Relaxed surfaces of MnBaO2 (I-42d)

Miller indices refer to the conventional cell with roughly a = 6.2 Å, c = 7.3 Å. A slab's termination, or an adsorbate's site, needn't be the most stable one. Unless it was free, the lattice is the bulk crystal's, which may come from another functional.

A (101) slab (12 Ba, 12 Mn and 24 O atoms), relaxed in r2SCAN with the first 18 atoms held:
48
Lattice="5.9542 0 0 0 9.5285 0 0 0 29.7457" pbc="T T F"
O 4.002 3.335 12.549
O 1.025 8.099 12.549
Ba 0 1.679 13.13
Ba 2.977 6.443 13.13
O 1.489 4.497 14.073
O 4.466 9.261 14.073
Mn 2.977 3.131 14.292
Mn 0 7.895 14.292
O 1.953 1.474 14.873
O 4.93 6.239 14.873
Mn 0 4.583 15.454
Mn 2.977 9.347 15.454
O 4.466 3.216 15.673
O 1.489 7.981 15.673
Ba 0 1.27 16.616
Ba 2.977 6.034 16.616
O 1.025 4.378 17.197
O 4.002 9.143 17.197
O 1.061 2.39 7.979
Ba 0.426 4.648 8.259
Ba 3.034 1.093 8.56
O 4.669 3.447 9.557
O 1.853 8.571 9.607
Mn 0.08 1.888 9.659
Mn 2.869 6.983 9.858
O 1.989 5.272 10.26
O 4.997 0.496 10.537
Mn 0.096 8.312 10.692
Mn 3.071 3.612 10.783
O 4.504 6.988 10.931
O 1.595 2.256 10.955
Ba 5.94 5 11.904
Ba 2.951 0.281 12.015
Ba 5.928 7.43 17.73
Ba 2.964 2.714 17.841
O 1.53 0.726 18.815
O 4.571 5.455 18.79
Mn 0.095 4.099 18.963
Mn 3.074 8.929 19.053
O 2.021 7.215 19.207
O 4.968 2.438 19.484
Mn 5.851 0.728 19.888
Mn 3.057 5.823 20.087
O 4.83 8.671 20.139
O 1.695 4.262 20.187
Ba 0.056 6.622 21.187
Ba 3.406 3.063 21.485
O 4.039 5.322 21.765

A (101) slab (6 Ba, 6 Mn and 12 O atoms), relaxed in r2SCAN with the first 8 atoms held:
24
Lattice="5.6179 0 0 2.4626 5.0494 0 0 0 29.1646" pbc="T T F"
O 6.287 1.626 12.549
Ba 6.657 4.16 13.13
O 3.478 3.929 14.073
Mn 1.385 0.866 14.292
O 3.333 0.875 14.873
Mn 4.194 2.621 15.454
O 6.142 2.083 15.673
Ba 7.003 4.376 16.616
O 5.121 4.626 8.338
Ba 3.515 2.541 8.429
O 5.668 2.231 9.649
Mn 6.137 4.089 9.723
O 2.344 3.988 10.413
Mn 0.942 0.728 10.696
O 2.924 0.228 11.005
Ba 3.832 2.416 11.994
O 3.65 3.386 17.228
Ba 1.787 1.232 17.805
O 6.217 3.123 19.175
Mn 4.196 3.349 19.232
O 2.97 4.919 19.676
Mn 6.604 4.875 19.869
O 3.471 1.6 19.951
Ba 1.279 1.632 21.259

A (102) slab (14 Ba, 14 Mn and 28 O atoms), relaxed in r2SCAN with the first 24 atoms held:
56
Lattice="5.9542 0 0 0 14.041 0 0 0 25.7554" pbc="T T F"
O 1.489 8.615 11.055
Ba 2.977 2.956 11.3
O 1.025 4.711 11.3
Ba 2.977 6.466 11.3
Mn 2.977 9.976 11.3
O 1.953 11.732 11.3
Mn 2.977 13.487 11.3
O 1.489 0.807 11.546
O 4.466 13.11 12.632
Mn 0 0.431 12.878
O 4.93 2.186 12.878
Mn 0 3.941 12.878
Ba 0 7.452 12.878
O 4.002 9.207 12.878
Ba 0 10.962 12.878
O 4.466 5.303 13.124
O 1.489 3.565 14.209
Ba 2.977 1.416 14.455
Mn 2.977 4.927 14.455
O 1.953 6.682 14.455
Mn 2.977 8.437 14.455
Ba 2.977 11.947 14.455
O 1.025 13.702 14.455
O 1.489 9.798 14.701
Ba 2.888 11.628 8.011
O 1.324 13.565 8.086
Ba 2.997 8.106 8.276
O 1.209 9.941 8.305
Mn 2.695 0.802 8.417
Mn 2.844 4.395 8.408
O 2.16 2.607 8.664
O 1.837 5.984 8.681
O 4.494 4.201 9.455
Ba 5.859 1.968 9.611
Mn 0.073 5.51 9.614
Mn 0.042 8.934 9.614
O 4.011 13.995 9.551
O 4.311 10.175 9.722
Ba 5.937 12.304 9.76
O 4.981 7.232 9.858
O 4.981 11.181 15.898
Ba 5.938 6.109 15.996
O 4.311 8.238 16.033
Ba 5.859 2.405 16.145
Mn 0.042 9.479 16.141
Mn 0.073 12.903 16.141
O 4.011 4.419 16.205
O 4.495 0.172 16.301
O 2.16 1.765 17.091
O 1.837 12.429 17.075
Mn 2.695 3.57 17.338
Mn 2.845 14.018 17.348
O 1.209 8.472 17.45
Ba 2.997 10.307 17.479
O 1.324 4.848 17.669
Ba 2.888 6.785 17.745

A (103) slab (20 Ba, 20 Mn and 40 O atoms), relaxed in r2SCAN with the first 30 atoms held:
80
Lattice="10.1226 0 0 -3.5023 11.3818 0 0 0 27.2455" pbc="T T F"
Mn 0.598 3.299 11.62
Mn -1.153 8.99 11.62
O 1.406 5.105 12.084
O -0.345 10.796 12.084
Ba 3.908 4.317 12.192
Ba 2.157 10.008 12.192
O 6.74 1.002 12.478
O 4.989 6.693 12.478
Ba 7.218 5.336 12.764
Ba 5.467 11.027 12.764
O 0.473 1.703 12.872
O -1.278 7.394 12.872
Mn 2.157 0.664 13.337
Mn 0.406 6.355 13.337
O 3.511 2.152 13.623
O 1.759 7.843 13.623
Mn 5.467 1.682 13.909
Mn 3.716 7.373 13.909
O 6.275 3.488 14.373
O 4.524 9.179 14.373
Ba 8.777 2.701 14.481
Ba 7.026 8.392 14.481
O -0.265 5.076 14.767
O -2.016 10.767 14.767
Ba 1.965 3.719 15.053
Ba 0.213 9.41 15.053
O 5.342 0.086 15.161
O 3.591 5.777 15.161
Mn 5.275 4.738 15.626
Mn 3.524 10.429 15.626
Ba 8.654 1.819 7.797
O 5.499 10.717 7.968
Ba 7.037 8.874 8.123
O 0.124 3.62 8.508
O -1.257 10.463 8.455
Mn 1.905 3.93 9.073
Mn 0.368 9.693 9.052
Mn 4.021 10.535 9.318
O 3.48 5.013 9.388
Mn 5.392 5.214 9.463
O 2.006 10.64 9.491
O 6.671 6.63 9.638
Ba -1.009 5.658 9.822
O 8.314 0.965 10.048
Ba 0.862 0.39 10.077
O 0.055 8.04 10.107
Ba 4.448 1.366 10.448
O 2.184 2.576 10.488
O 5.942 3.601 10.511
Ba 2.439 7.095 10.494
O 4.129 9.061 10.695
Mn 5.715 7.914 11.036
Mn 7.471 2.37 11.141
O 7.034 9.398 11.249
O 8.8 3.783 11.614
O 8.334 0.537 15.639
O 6.641 6.184 15.789
Mn 0.106 0.114 16.08
Mn -1.599 5.691 16.192
Ba 3.218 1.017 16.724
O 0.679 1.977 16.682
O -0.963 7.534 16.671
Ba 1.511 6.773 16.763
O 4.608 3.19 16.942
O 2.753 8.962 16.875
Ba 5.066 7.8 17.223
O 6.812 9.872 17.191
Ba 6.889 1.96 17.342
O 8.451 4.133 17.636
Mn 0.152 3.555 17.763
O 1.855 4.441 17.788
O 0.091 10.126 17.816
Mn -1.594 8.95 17.98
Mn 3.78 4.499 18.153
Mn 1.997 10.246 18.194
O 4.906 5.846 18.845
O 3.588 11.135 18.762
O 7.199 8.268 19.34
Ba 7.253 5.869 19.373
Ba 5.941 10.512 19.373
